Relaxed point defects in SnSiO3 (P2/c)

Each is one defect in a periodic cell, named by the atoms that it adds and removes. Nearby atoms may have rearranged, and its site needn't be the most stable one. Unless it was free, the lattice is the bulk crystal's, which may come from another functional.

Si in place of one O atom (O71Si25Sn24, charge -1, atomic moments summing to 0.5 μB), loosely relaxed in r2SCAN:
120
Lattice="6.6845 0 -11.2013 11.4915 -6.9651 -0.0916 -11.4915 -6.9651 0.0916" pbc="T T T"
O 6.669 -6.93 -11.166
O 8.637 -8.664 -10.874
O 8.579 -1.974 -10.924
O 10.917 -10.019 -10.72
Si 3.425 -4.786 -10.676
O 10.947 -3.201 -10.717
Si 3.444 -11.745 -10.615
Si -3.787 -7.677 -10.183
Sn 14.965 -8.257 -10.075
Si 7.713 -7.548 -10.092
O 14.185 -6.074 -10.08
O 12.866 -8.398 -9.979
O 2.784 -6.104 -9.972
O 1.42 -8.477 -9.899
Sn 3.542 -8.336 -9.939
Si -2.467 -5.85 -9.86
Si 11.854 -9.557 -9.473
O 3.877 -3.728 -9.527
O 3.847 -10.701 -9.442
Si 0.388 -9.619 -9.395
O 8.551 -6.373 -9.405
Sn 0.728 -6.192 -9.351
Sn 12.14 -6.137 -9.379
Sn 7.136 -10.715 -9.25
Sn 7.004 -3.729 -9.243
O 6.898 -1.501 -9.056
O 6.903 -8.441 -8.972
O 1.136 -10.863 -8.673
O 1.116 -3.857 -8.705
O -0.646 -8.876 -8.367
O 10.855 -8.818 -8.398
O 8.874 -3.71 -8.076
O 8.901 -10.597 -7.911
O 3.153 -1.646 -7.78
O 3.189 -8.617 -7.743
O 13.03 -6.491 -7.553
Sn 9.399 -5.954 -7.559
Sn 2.997 -3.83 -7.574
Sn 2.984 -10.815 -7.495
O 1.531 -6.522 -7.463
O 6.168 -10.616 -7.334
Si -1.762 -9.463 -7.324
Si 9.759 -9.375 -7.32
Sn -1.927 -5.855 -7.284
O 6.086 -3.605 -7.315
O -2.687 -8.215 -6.878
O 8.795 -8.141 -6.908
O 7.343 -5.911 -6.873
Sn -4.785 -8.059 -6.776
Sn 6.649 -8.122 -6.824
Si 13.864 -7.626 -6.805
O -4.014 -5.921 -6.781
Si 2.359 -7.649 -6.698
Si 6.671 -11.642 -6.192
Si 6.574 -4.652 -6.181
O -0.904 -10.001 -6.03
O 1.389 -8.673 -5.859
O -0.877 -2.927 -5.938
O 1.436 -1.647 -5.802
O 3.447 -13.905 -5.734
O 3.381 -6.961 -5.651
O 5.447 -12.29 -5.382
O 5.314 -5.221 -5.324
O 7.586 -3.845 -5.175
O 7.635 -10.828 -5.15
Si 0.09 -9.18 -5.019
Si 0.165 -2.164 -4.935
Sn -0.015 -5.74 -4.556
Si 4.364 -6.309 -4.541
Si -7.135 -6.237 -4.5
O -0.688 -7.886 -4.411
Sn 11.592 -5.711 -4.433
O 9.466 -5.564 -4.395
O 10.884 -7.867 -4.341
O -2.096 -5.621 -4.089
Si 8.476 -4.381 -3.906
O 0.531 -10.184 -3.828
Sn 8.768 -7.861 -3.792
O 5.188 -7.448 -3.793
O 0.619 -3.227 -3.814
O 3.5 -12.132 -3.724
Si -3.075 -4.387 -3.716
Sn 3.72 -3.184 -3.669
Sn 3.562 -10.043 -3.613
Sn -2.729 -7.84 -3.624
O -6.498 -7.403 -3.604
O 3.497 -5.387 -3.489
O -2.23 -10.112 -3.108
O -2.253 -3.156 -3.056
O 7.401 -5.064 -2.876
O -4.22 -5.04 -2.747
O 5.572 -3.145 -2.471
O 5.463 -10.097 -2.441
O -0.26 -12.34 -2.166
O -0.127 -5.408 -2.174
Sn -0.396 -10.136 -1.896
Sn 5.989 -7.902 -1.943
O 9.451 -7.387 -1.935
Sn -0.344 -3.26 -1.92
Sn -5.546 -7.773 -1.808
O -1.764 -7.533 -1.822
Si 6.336 -4.415 -1.813
Si -5.313 -4.425 -1.687
O 2.86 -3.387 -1.726
O 2.71 -10.349 -1.635
Sn -8.559 -5.891 -1.351
O 5.314 -5.595 -1.373
O 3.948 -8.006 -1.274
Sn 3.186 -5.746 -1.311
O -6.365 -5.593 -1.292
Si 10.412 -6.349 -1.215
Si -0.983 -6.323 -1.117
O -7.487 -8.019 -0.971
Si 3.206 -9.258 -0.533
Si 3.26 -2.378 -0.52
O -4.234 -10.936 -0.435
O -2.004 -5.246 -0.399
O -4.389 -4.024 -0.388
O -1.898 -12.244 -0.183
O -0.073 -0.243 -0.193

Si in place of one O atom (O71Si25Sn24, charge -3, atomic moments summing to 0.6 μB), loosely relaxed in r2SCAN:
120
Lattice="6.6845 0 -11.2013 11.4915 -6.9651 -0.0916 -11.4915 -6.9651 0.0916" pbc="T T T"
O 8.621 -1.903 -11.001
Si 3.383 -11.669 -10.756
O 8.617 -8.748 -10.841
O 10.963 -3.196 -10.732
O 10.972 -10.017 -10.634
Si 3.457 -4.774 -10.642
Si -3.889 -7.739 -10.252
O 14.11 -6.004 -10.266
Si 7.658 -7.654 -10.071
Sn 3.547 -8.32 -9.95
Sn 15.037 -8.148 -10.043
O 12.927 -8.378 -9.927
O 2.775 -6.023 -9.86
O 1.394 -8.443 -9.845
Si -3.03 -5.692 -9.714
O 3.711 -10.585 -9.588
O 3.982 -3.679 -9.557
Si 0.365 -9.602 -9.384
Si 11.936 -9.553 -9.404
O 8.57 -6.503 -9.409
Sn 12.125 -6.136 -9.415
Sn 0.737 -6.123 -9.266
Sn 6.974 -3.863 -9.303
O 6.8 -1.71 -9.235
O 6.685 -8.387 -9.019
Sn 6.069 -12.338 -8.812
O 1.103 -10.865 -8.677
O 1.226 -3.851 -8.666
O -0.72 -8.906 -8.384
O 10.978 -8.832 -8.291
O 8.836 -3.794 -8.113
O 3.246 -8.625 -7.773
O 9.21 -10.786 -7.688
O 13.208 -6.395 -7.658
O 3.243 -1.619 -7.738
Sn 2.987 -10.898 -7.572
Sn 9.352 -6.084 -7.553
Sn 3.19 -3.805 -7.579
Si -1.862 -9.507 -7.367
O 1.523 -6.571 -7.389
Sn -1.987 -5.877 -7.373
O 5.954 -3.821 -7.426
O 6.303 -10.82 -7.24
Si 9.897 -9.456 -7.218
Sn 6.638 -8.42 -6.979
O -2.816 -8.277 -6.973
O 8.817 -8.274 -6.951
Sn -4.915 -7.939 -6.924
Si 13.983 -7.52 -6.821
O 7.353 -6.021 -6.846
Si 2.384 -7.731 -6.708
O -3.805 -5.966 -6.202
Si 6.537 -4.759 -6.241
O -0.984 -9.998 -6.055
Si 6.8 -11.624 -5.93
O 1.4 -8.806 -5.945
O 3.585 -13.745 -5.805
O -0.712 -2.827 -5.776
O 1.519 -1.416 -5.746
O 3.356 -7.076 -5.596
O 5.289 -5.312 -5.347
O 7.512 -3.859 -5.271
O 5.517 -12.132 -5.081
Si 0.043 -9.143 -5.105
Sn -0.089 -5.672 -5.127
O 7.692 -10.641 -4.977
Si 0.305 -1.981 -4.827
O -0.686 -7.756 -4.67
Si 4.342 -6.361 -4.529
Sn 11.548 -5.568 -4.485
Si -7.112 -6.187 -4.43
O 9.435 -5.497 -4.44
O 10.941 -7.709 -4.293
O -1.971 -5.486 -4.07
Si 8.404 -4.334 -3.985
Sn 8.786 -7.822 -3.851
O 0.415 -10.038 -3.811
Sn -2.701 -7.62 -3.741
O 5.144 -7.481 -3.73
Sn 3.601 -3.203 -3.725
O 0.876 -2.944 -3.677
O 3.415 -12.173 -3.647
Sn 3.63 -10.055 -3.559
O -6.524 -7.423 -3.606
Si -2.939 -4.273 -3.622
O 3.46 -5.406 -3.516
O -2.339 -10.059 -3.165
O 7.323 -5.054 -2.979
O -2.118 -3.049 -2.971
O -4.061 -4.993 -2.663
O 5.511 -3.122 -2.562
O 5.529 -10.106 -2.435
O -0.244 -12.301 -2.233
O -1.608 -7.482 -1.973
O 9.331 -7.265 -1.982
O -0.017 -5.282 -2.036
Sn -0.573 -10.012 -1.908
Sn 5.986 -7.877 -1.887
Si 6.272 -4.393 -1.914
Sn -5.526 -7.827 -1.843
Sn -0.197 -3.213 -1.845
Si -5.231 -4.417 -1.661
O 2.881 -3.408 -1.723
O 2.818 -10.402 -1.568
O 5.273 -5.57 -1.416
Si 10.384 -6.291 -1.308
Sn -8.532 -5.78 -1.264
Sn 3.131 -5.746 -1.334
O -6.287 -5.588 -1.294
O 3.955 -8.038 -1.201
Si -0.902 -6.291 -1.134
O -7.433 -8.019 -0.993
O -4.277 -10.857 -0.58
Si 3.299 -2.364 -0.548
Si 3.224 -9.288 -0.439
O -2.029 -5.347 -0.368
O -1.934 -12.139 -0.314
O -4.354 -3.991 -0.341
O -0.15 -0.275 -0.309
O 0.033 -6.995 -0.021

Si in place of one Sn atom (O72Si25Sn23, charge +2), loosely relaxed in r2SCAN:
120
Lattice="6.6845 0 -11.2013 11.4915 -6.9651 -0.0916 -11.4915 -6.9651 0.0916" pbc="T T T"
O 8.589 -8.839 -10.896
O 10.942 -10.105 -10.839
O 10.917 -3.104 -10.768
O 8.651 -1.701 -10.797
Si 3.45 -11.773 -10.68
Si 3.495 -4.775 -10.652
Sn 14.81 -8.181 -10.145
Sn 3.45 -8.14 -10.074
Si 7.603 -7.769 -10.146
O 14.156 -6.065 -10.106
O 1.379 -8.361 -10.007
Si -3.948 -7.711 -9.995
O 2.72 -6.062 -10.033
O 12.7 -8.324 -9.898
O 4.097 -10.847 -9.475
Sn 6.354 -10.768 -9.453
Si 11.813 -9.631 -9.54
Si 0.403 -9.544 -9.48
Sn 6.443 -3.809 -9.461
Sn 12.105 -6.085 -9.355
O 4.126 -3.857 -9.439
O 8.429 -6.696 -9.303
Sn 0.64 -6.135 -9.284
O 6.453 -1.633 -9.228
O 6.6 -8.648 -9.146
O -3.202 -6.578 -9.071
O 1.245 -3.865 -8.853
O 1.21 -10.78 -8.8
O 10.69 -9.186 -8.439
O -0.566 -8.789 -8.43
O 3.194 -8.563 -7.811
O -2.256 -4.405 -7.756
O 3.181 -1.595 -7.822
O 13.039 -6.439 -7.551
Si -2.743 -5.961 -7.64
Sn 2.933 -10.734 -7.511
O -3.063 -9.17 -7.495
Sn 9.309 -6.589 -7.485
O 1.582 -6.447 -7.482
Sn 2.944 -3.786 -7.505
O 6.086 -10.704 -7.305
Si 9.737 -9.893 -7.331
O 6.088 -3.83 -7.314
Si -1.599 -8.621 -7.214
O 8.583 -8.759 -7.088
O -1.659 -6.972 -6.97
Sn 6.56 -1.695 -6.856
Sn 6.441 -8.411 -6.848
Si 13.84 -7.624 -6.83
O 7.35 -6.154 -6.768
Si 2.415 -7.584 -6.728
O -4.085 -5.971 -6.709
Si 6.573 -11.708 -6.117
Si 6.624 -4.85 -6.134
O 1.37 -1.737 -5.973
O -0.986 -9.416 -5.942
O -0.858 -3.164 -5.91
O 1.495 -8.606 -5.831
O 3.446 -6.902 -5.691
O 3.345 -0.03 -5.631
O 5.34 -12.311 -5.289
O 7.579 -10.853 -5.157
O 5.381 -5.286 -5.198
O 7.62 -3.915 -5.227
Si 0.131 -2.197 -5.02
Si 0.213 -9.009 -4.922
O 10.797 -7.86 -4.611
Si 4.351 -6.335 -4.474
Sn 11.624 -5.674 -4.486
Si -7.155 -6.391 -4.412
Sn 0.151 -5.643 -4.374
O 9.522 -5.533 -4.362
O -1.972 -5.539 -4.252
O -0.379 -7.772 -4.042
O 0.555 -10.24 -3.928
Si 8.517 -4.346 -3.912
Sn 8.814 -7.848 -3.763
Si -2.974 -4.359 -3.787
O 0.645 -3.092 -3.774
Sn 3.731 -10.193 -3.676
Sn -2.604 -7.782 -3.691
O -6.378 -7.574 -3.68
O 5.082 -7.551 -3.733
Sn 3.614 -3.202 -3.617
O 3.523 -12.406 -3.431
O 3.471 -5.423 -3.417
O -2.192 -10.059 -3.147
O -2.185 -3.095 -3.141
O 7.446 -4.999 -2.854
O -4.029 -5.024 -2.728
O 5.565 -10.124 -2.435
O 5.513 -3.159 -2.424
O -0.125 -12.321 -2.199
O -0.124 -5.357 -2.181
Sn -0.327 -10.131 -1.987
O 9.813 -7.536 -1.985
Sn -5.46 -7.921 -1.866
Sn 6.008 -7.879 -1.92
Sn -0.323 -3.144 -1.905
O 2.758 -10.228 -1.794
O -1.895 -7.423 -1.806
Si 6.349 -4.4 -1.798
Si -5.116 -4.399 -1.676
O 2.699 -3.234 -1.688
O 5.373 -5.62 -1.359
O 3.97 -7.93 -1.153
Si 10.55 -6.328 -1.248
Sn 3.245 -5.757 -1.198
O -6.099 -5.607 -1.233
O -7.493 -7.927 -1.073
Si -0.961 -6.317 -1.139
Sn -8.213 -5.755 -1.133
Si 3.208 -9.254 -0.58
Si 3.208 -2.237 -0.518
O -1.982 -12.3 -0.363
O -4.248 -10.889 -0.397
O -4.208 -3.903 -0.383
O -1.887 -5.249 -0.292
O 0.043 -7.017 -0.079
O 0.084 -13.858 -0.038

Sn in place of one O atom (O71Si24Sn25, charge +2), loosely relaxed in r2SCAN:
120
Lattice="6.6845 0 -11.2013 11.4915 -6.9651 -0.0916 -11.4915 -6.9651 0.0916" pbc="T T T"
O 6.687 -6.93 -11.16
O 6.71 -0.04 -11.132
O 8.746 -1.673 -10.855
O 10.9 -10.086 -10.789
O 8.649 -8.664 -10.802
Si 3.472 -4.741 -10.672
O 11.01 -3.091 -10.72
Si 3.46 -11.705 -10.604
Sn 14.945 -8.237 -10.138
Si 7.659 -7.595 -10.054
O 12.838 -8.411 -9.983
Sn 3.532 -8.286 -9.958
Si -3.744 -7.618 -9.959
O 2.766 -6.037 -9.972
O 14.191 -6.023 -10.037
O 1.375 -8.321 -9.75
Si 11.848 -9.603 -9.519
O 3.952 -3.695 -9.528
O 3.944 -10.67 -9.447
Sn 12.164 -6.089 -9.359
Sn 7.034 -10.731 -9.261
Si 0.39 -9.554 -9.335
O -2.948 -6.422 -9.26
O 8.475 -6.42 -9.322
Sn 0.805 -6.106 -9.257
Sn 7.031 -3.776 -9.227
O 6.802 -8.519 -8.992
O 6.925 -1.586 -8.971
O 1.138 -3.919 -8.788
O 1.189 -10.802 -8.675
O 10.81 -8.928 -8.453
O -0.705 -8.909 -8.307
O 8.906 -10.797 -8.062
O 8.928 -3.869 -7.994
O 3.213 -1.614 -7.834
O 3.28 -8.535 -7.744
Sn 3.11 -3.795 -7.573
Sn 3.064 -10.74 -7.496
O 12.969 -6.54 -7.501
Sn 9.32 -6.081 -7.525
Si 9.721 -9.555 -7.407
O 1.571 -6.45 -7.448
Sn -2.07 -6.045 -7.446
O 6.155 -10.666 -7.309
Si -1.765 -9.57 -7.253
O 6.111 -3.726 -7.299
O 8.739 -8.325 -6.991
O -2.736 -8.357 -6.799
Sn 6.601 -8.259 -6.767
Si 13.869 -7.683 -6.831
Sn -4.838 -8.193 -6.679
Si 2.396 -7.611 -6.699
O -4.073 -6.009 -6.699
O 7.372 -6.018 -6.746
Si 6.636 -11.693 -6.148
Si 6.599 -4.725 -6.114
O -0.853 -10.076 -5.977
O 1.409 -8.679 -5.957
O -0.886 -3.109 -6.036
O 1.448 -1.795 -5.92
O 3.401 -0.041 -5.688
O 3.34 -6.916 -5.591
O 5.363 -12.25 -5.307
Sn 11.356 -5.774 -5.244
O 5.334 -5.247 -5.239
O 7.617 -10.849 -5.146
O 7.62 -3.875 -5.15
Si 0.123 -2.24 -5.078
Si 0.169 -9.184 -5.03
O 10.822 -7.853 -4.705
Si -7.162 -6.295 -4.478
Si 4.334 -6.295 -4.469
O -0.624 -7.892 -4.432
Sn 0.091 -5.686 -4.355
O 9.489 -5.584 -4.299
O -2.034 -5.591 -4.171
O 0.715 -10.149 -3.858
Si 8.527 -4.352 -3.867
O 0.546 -3.171 -3.827
Sn -2.627 -7.865 -3.67
Sn 8.827 -7.795 -3.729
O 5.093 -7.481 -3.718
Si -3.037 -4.388 -3.735
Sn 3.662 -3.167 -3.668
O 3.367 -12.285 -3.627
Sn 3.555 -10.054 -3.627
O -6.476 -7.431 -3.583
O 3.484 -5.35 -3.413
O -2.134 -10.079 -3.145
O -2.234 -3.148 -3.057
O 7.47 -5.013 -2.807
O -4.18 -5.051 -2.739
Sn 1.861 -13.396 -2.476
O 5.638 -3.087 -2.463
O 5.478 -10.092 -2.415
O -0.095 -5.382 -2.159
Sn -0.204 -10.067 -1.953
Sn -5.344 -7.976 -1.951
O 9.861 -7.428 -1.988
O 0.067 -12.281 -1.935
Sn 6.012 -7.877 -1.918
Sn -0.364 -3.169 -1.895
O -1.737 -7.494 -1.848
Si 6.386 -4.369 -1.772
O 2.654 -10.135 -1.713
Si -5.254 -4.411 -1.672
O 2.889 -3.132 -1.712
O 5.361 -5.541 -1.349
Sn 3.258 -5.686 -1.202
O 3.996 -7.883 -1.123
Si -0.96 -6.312 -1.108
Si 10.559 -6.288 -1.114
O -7.262 -7.86 -0.907
Si 3.195 -9.173 -0.534
Sn -7.453 -5.634 -0.529
Si 3.359 -2.188 -0.487
O -4.234 -10.853 -0.376
O -1.965 -5.237 -0.375
O -4.317 -3.955 -0.396
O -1.964 -12.24 -0.276

Sn in place of one O atom (O71Si24Sn25, charge +4), loosely relaxed in r2SCAN:
120
Lattice="6.6845 0 -11.2013 11.4915 -6.9651 -0.0916 -11.4915 -6.9651 0.0916" pbc="T T T"
O 6.678 -13.822 -11.155
O 8.643 -1.658 -10.949
O 10.991 -10.016 -10.812
O 8.651 -8.717 -10.838
O 10.96 -2.929 -10.834
Si 3.483 -11.681 -10.687
Si 3.472 -4.677 -10.663
Sn 3.297 -8.098 -10.051
Sn 14.998 -8.134 -10.068
Si -3.865 -7.663 -10.066
Si 7.6 -7.687 -10.11
O 14.213 -5.959 -10.065
O 2.632 -5.934 -9.987
O 12.895 -8.319 -9.946
O 1.133 -8.057 -9.755
O 4.149 -10.714 -9.528
Si 11.895 -9.521 -9.54
O 3.987 -3.675 -9.506
Sn 6.431 -10.727 -9.427
Si 0.263 -9.409 -9.4
Sn 12.178 -6.068 -9.358
O 8.294 -6.494 -9.284
Sn 7.081 -4.007 -9.271
Sn 0.755 -5.93 -9.154
Sn -2.05 -5.774 -9.152
O 6.617 -8.609 -9.139
O 6.907 -1.51 -8.979
O 1.209 -10.592 -8.826
O 1.177 -3.847 -8.805
O 10.828 -8.879 -8.486
O 9.104 -10.935 -8.352
O -0.894 -8.912 -8.35
O 8.864 -3.983 -8.067
O 3.149 -8.425 -7.846
O 3.267 -1.535 -7.754
Sn 2.957 -10.655 -7.558
Si 9.737 -9.664 -7.551
O 13.064 -6.426 -7.529
Sn 9.345 -6.27 -7.513
Sn 3.196 -3.71 -7.529
O 6.101 -10.87 -7.383
O 6.117 -3.87 -7.362
Si -1.853 -9.715 -7.288
O 1.452 -6.361 -7.345
O 8.626 -8.559 -7.147
Sn 6.557 -8.334 -6.806
Si 13.847 -7.605 -6.784
O -2.87 -8.567 -6.694
Sn -5.026 -8.343 -6.722
Si 2.308 -7.572 -6.707
O 7.333 -6.176 -6.701
O -4.1 -6.188 -6.464
Sn -1.976 -6.589 -6.33
Si 6.563 -11.796 -6.14
O -0.852 -10.211 -6.092
Si 6.578 -4.848 -6.135
O -0.911 -3.14 -6.121
O 1.327 -8.684 -6.014
O 1.38 -1.761 -5.982
O 3.288 -6.966 -5.582
O 3.276 -0.011 -5.518
O 5.249 -12.211 -5.273
O 5.286 -5.293 -5.258
O 7.558 -10.856 -5.227
Si 0.034 -9.182 -5.156
O 7.589 -3.966 -5.186
Si 0.077 -2.259 -5.151
O -0.941 -7.888 -4.835
O 10.827 -7.928 -4.594
Si 4.284 -6.326 -4.473
Sn 11.583 -5.742 -4.514
O -1.939 -5.485 -4.452
Si -7.19 -6.31 -4.367
O 9.482 -5.605 -4.264
Sn 0.372 -5.475 -4.162
Si -2.999 -4.354 -3.876
Si 8.458 -4.414 -3.872
O 0.498 -3.292 -3.938
O 0.516 -9.978 -3.844
Sn 8.798 -7.823 -3.797
Sn 3.778 -10.036 -3.7
O 5.046 -7.52 -3.723
Sn 3.763 -3.144 -3.698
O -6.348 -7.465 -3.647
Sn -2.814 -8.054 -3.503
O 3.485 -12.322 -3.373
O 3.447 -5.365 -3.421
O -2.212 -3.12 -3.18
O -2.242 -10.101 -3.131
O -4.018 -5.045 -2.791
O 7.385 -5.021 -2.806
O 5.614 -10.065 -2.518
O 5.567 -3.063 -2.436
O -0.061 -12.336 -2.187
O -0.193 -5.264 -2.128
O 9.836 -7.533 -2
Sn -0.283 -10.121 -1.929
Sn 6.026 -7.782 -1.916
O -1.638 -7.522 -1.947
Sn -0.434 -3.02 -1.933
Sn -5.503 -7.79 -1.812
Si 6.336 -4.326 -1.757
O 2.784 -3.141 -1.807
O 2.837 -10.215 -1.726
Si -5.079 -4.336 -1.747
Si 10.53 -6.294 -1.26
O 5.331 -5.516 -1.311
O 3.975 -7.855 -1.163
Sn 3.23 -5.673 -1.197
Sn -8.193 -5.515 -1.18
O -6.097 -5.495 -1.215
O -7.527 -7.754 -1.115
Si -0.971 -6.318 -1.127
Si 3.251 -2.137 -0.637
Si 3.244 -9.163 -0.537
O -4.174 -3.834 -0.473
O -2.005 -12.234 -0.438
O -4.237 -10.794 -0.389
O -2.003 -5.367 -0.286
O 0.049 -6.985 -0.078

Sn in place of one O atom (O71Si24Sn25, charge -2), loosely relaxed in r2SCAN:
120
Lattice="6.6845 0 -11.2013 11.4915 -6.9651 -0.0916 -11.4915 -6.9651 0.0916" pbc="T T T"
O 6.633 -6.909 -11.054
O 8.612 -8.616 -10.917
O 8.582 -1.924 -10.914
O 10.856 -10.028 -10.673
Si 3.411 -4.856 -10.67
O 10.905 -3.215 -10.714
Si 3.37 -11.845 -10.603
O 14.068 -6.214 -10.257
Si -3.896 -7.678 -10.224
Sn 14.945 -8.333 -10.123
Si 7.756 -7.514 -10.05
O 12.855 -8.48 -9.992
O 2.812 -6.192 -9.963
Sn -2.819 -5.441 -9.967
O 1.397 -8.544 -9.876
Sn 3.515 -8.392 -9.924
Sn 6.431 -10.489 -9.523
O 3.85 -3.801 -9.511
Si 0.333 -9.655 -9.381
Si 11.836 -9.612 -9.446
Sn 0.717 -6.254 -9.373
O 8.637 -6.346 -9.405
Sn 12.086 -6.242 -9.428
O 3.713 -10.952 -9.298
Sn 7.006 -3.753 -9.244
O 6.846 -1.542 -9.081
O 7.011 -8.374 -8.876
O 1.024 -10.927 -8.658
O 1.098 -3.92 -8.691
O -0.686 -8.876 -8.366
O 10.935 -8.835 -8.317
O 8.885 -3.75 -8.08
O 3.193 -8.658 -7.755
O 3.139 -1.681 -7.792
O 9.098 -10.678 -7.64
O 13.151 -6.434 -7.646
Sn 2.983 -3.866 -7.56
O 1.553 -6.541 -7.468
Sn 9.437 -5.953 -7.524
Sn 2.789 -10.926 -7.395
O 6.223 -10.579 -7.367
Sn -1.913 -5.76 -7.387
Si -1.787 -9.487 -7.314
O 6.08 -3.657 -7.329
Si 9.893 -9.399 -7.178
O -2.738 -8.283 -6.854
O 8.911 -8.16 -6.814
Sn -4.794 -8.024 -6.794
Si 13.944 -7.573 -6.842
O 7.396 -5.928 -6.844
Sn 6.758 -8.196 -6.75
Si 2.389 -7.679 -6.715
O -3.939 -5.928 -6.727
Si 6.755 -11.598 -6.236
Si 6.592 -4.675 -6.182
O -0.894 -10.021 -6.04
O 3.588 -13.818 -5.869
O 1.394 -8.686 -5.882
O -0.683 -2.871 -5.797
O 3.405 -6.991 -5.66
O 1.515 -1.45 -5.719
O 5.531 -12.22 -5.391
O 5.332 -5.25 -5.329
O 7.683 -10.772 -5.157
O 7.578 -3.832 -5.178
Si 0.085 -9.164 -5.044
Sn -0.094 -5.744 -4.944
Si 0.311 -2.044 -4.811
Si -7.064 -6.181 -4.558
O -0.704 -7.836 -4.534
Si 4.369 -6.317 -4.543
Sn 11.59 -5.668 -4.388
O 9.459 -5.534 -4.394
O 10.933 -7.798 -4.239
O -2.062 -5.592 -4.084
Si 8.468 -4.353 -3.902
O 3.535 -12.089 -3.797
O 0.515 -10.112 -3.809
Sn 8.784 -7.882 -3.816
O 5.178 -7.446 -3.763
O -6.476 -7.374 -3.658
Si -3.032 -4.346 -3.725
Sn 3.607 -3.197 -3.669
O 0.872 -3.042 -3.688
Sn 3.588 -9.996 -3.621
Sn -2.697 -7.767 -3.616
O 3.485 -5.39 -3.507
O -2.238 -10.079 -3.11
O -2.185 -3.124 -3.078
O 7.386 -5.021 -2.871
O -4.178 -4.994 -2.752
O 5.479 -10.088 -2.424
O 5.546 -3.117 -2.443
O -0.308 -12.327 -2.136
O -0.028 -5.37 -2.056
Sn -0.421 -10.083 -1.878
Sn 6.004 -7.898 -1.922
Sn -5.544 -7.798 -1.855
O 9.291 -7.303 -1.947
Sn -0.246 -3.288 -1.883
O -1.641 -7.537 -1.844
Si 6.318 -4.39 -1.803
O 2.72 -10.305 -1.671
Si -5.312 -4.441 -1.703
O 2.829 -3.404 -1.699
Sn -8.571 -5.986 -1.508
O -6.374 -5.617 -1.377
O 5.299 -5.576 -1.372
Sn 3.167 -5.769 -1.323
O 3.985 -8.004 -1.225
Si 10.345 -6.364 -1.228
Si -0.925 -6.305 -1.086
O -7.486 -8.033 -0.994
Si 3.192 -9.253 -0.528
Si 3.24 -2.372 -0.517
O -4.238 -10.944 -0.412
O -2.036 -5.281 -0.418
O -4.429 -4.098 -0.355
O -0.179 -0.397 -0.304
O -1.915 -12.296 -0.107

Sn in place of one O atom (O71Si24Sn25, charge -4), loosely relaxed in r2SCAN:
120
Lattice="6.6845 0 -11.2013 11.4915 -6.9651 -0.0916 -11.4915 -6.9651 0.0916" pbc="T T T"
O 6.679 -7.011 -11.119
O 8.584 -1.941 -11.088
O 8.662 -8.696 -10.876
Si 3.301 -11.793 -10.701
O 10.919 -3.229 -10.739
O 10.967 -10.021 -10.621
Si 3.447 -4.862 -10.61
O 13.993 -6.162 -10.404
Si -3.915 -7.771 -10.309
Si 7.757 -7.6 -10.054
Sn 15.266 -8.096 -9.852
O 2.811 -6.175 -9.892
Sn -2.79 -5.565 -9.909
O 1.414 -8.596 -9.84
Sn 3.545 -8.488 -9.841
O 12.954 -8.451 -9.837
Sn 12.105 -6.418 -9.474
O 3.961 -3.821 -9.474
O 3.544 -10.846 -9.414
Sn 6.419 -10.752 -9.449
Si 0.323 -9.692 -9.367
Si 11.943 -9.624 -9.374
O 8.634 -6.421 -9.416
Sn 0.749 -6.249 -9.329
Sn 6.932 -3.894 -9.277
O 6.827 -1.753 -9.276
O 6.965 -8.44 -8.911
O 1.177 -3.967 -8.663
O 0.951 -10.974 -8.615
O -0.73 -8.898 -8.407
O 10.989 -8.904 -8.243
O 8.822 -3.753 -8.093
O 3.21 -8.711 -7.714
O 13.229 -6.494 -7.68
O 9.146 -10.751 -7.594
Sn 9.433 -5.951 -7.552
O 3.162 -1.806 -7.596
Sn 3.106 -3.961 -7.528
Sn 2.75 -11.118 -7.446
Si -1.897 -9.43 -7.377
O 1.509 -6.626 -7.409
O 5.963 -3.762 -7.39
O 6.31 -10.539 -7.283
Sn -1.945 -5.884 -7.306
Si 9.896 -9.446 -7.144
Sn -5.084 -7.809 -7.096
O -2.838 -8.176 -7.049
O 7.413 -5.934 -6.865
Sn 6.725 -8.24 -6.818
O 8.893 -8.203 -6.847
Si 13.954 -7.617 -6.771
Si 2.376 -7.761 -6.688
O -3.891 -5.896 -6.505
Si 6.56 -4.704 -6.226
Si 6.772 -11.559 -6.128
O -1.033 -9.931 -6.055
O 1.371 -8.77 -5.865
O 3.537 -13.816 -5.76
O -0.728 -2.859 -5.706
O 1.444 -1.389 -5.652
O 3.374 -7.071 -5.614
O 5.488 -12.15 -5.346
O 5.335 -5.322 -5.343
O 7.526 -3.83 -5.233
Si 0.007 -9.146 -5.069
O 7.654 -10.695 -5.045
Sn -0.071 -5.696 -5.023
Si 0.262 -2.002 -4.738
O -0.71 -7.774 -4.57
Si 4.366 -6.368 -4.545
Si -7.061 -6.163 -4.509
Sn 11.578 -5.601 -4.384
O 9.452 -5.48 -4.433
O 10.887 -7.736 -4.204
O -2.021 -5.516 -4.069
Si 8.418 -4.331 -3.96
O 0.368 -10.096 -3.81
Sn 8.75 -7.829 -3.833
O 3.543 -12.086 -3.725
Sn -2.727 -7.661 -3.69
O 5.158 -7.478 -3.725
Si -3.009 -4.302 -3.665
Sn 3.652 -3.207 -3.741
Sn 3.645 -9.999 -3.563
O -6.424 -7.346 -3.641
O 0.825 -2.966 -3.59
O 3.485 -5.397 -3.546
O -2.347 -10.052 -3.12
O 7.342 -5.059 -2.956
O -2.197 -3.074 -2.999
O -4.128 -5.013 -2.701
O 5.549 -3.117 -2.563
O 5.533 -10.107 -2.396
O -0.332 -12.282 -2.162
O 9.25 -7.241 -1.97
O -0.027 -5.347 -2.011
Sn -0.572 -10.008 -1.874
Sn 6.034 -7.889 -1.876
O -1.62 -7.537 -1.906
Si 6.29 -4.392 -1.895
Sn -5.503 -7.793 -1.848
O 2.918 -3.453 -1.755
Sn -0.299 -3.277 -1.803
Si -5.262 -4.453 -1.65
O 2.817 -10.372 -1.602
Sn -8.548 -5.938 -1.452
Sn 3.141 -5.744 -1.372
O 5.267 -5.552 -1.419
Si 10.318 -6.317 -1.261
O -6.331 -5.63 -1.344
O 4.017 -8.037 -1.189
Si -0.911 -6.335 -1.086
O -7.439 -8.057 -1.041
Si 3.287 -2.397 -0.577
O -4.257 -10.889 -0.546
Si 3.263 -9.292 -0.466
O -2.031 -5.357 -0.375
O -0.19 -0.349 -0.356
O -4.39 -4.115 -0.31
O -1.959 -12.232 -0.168
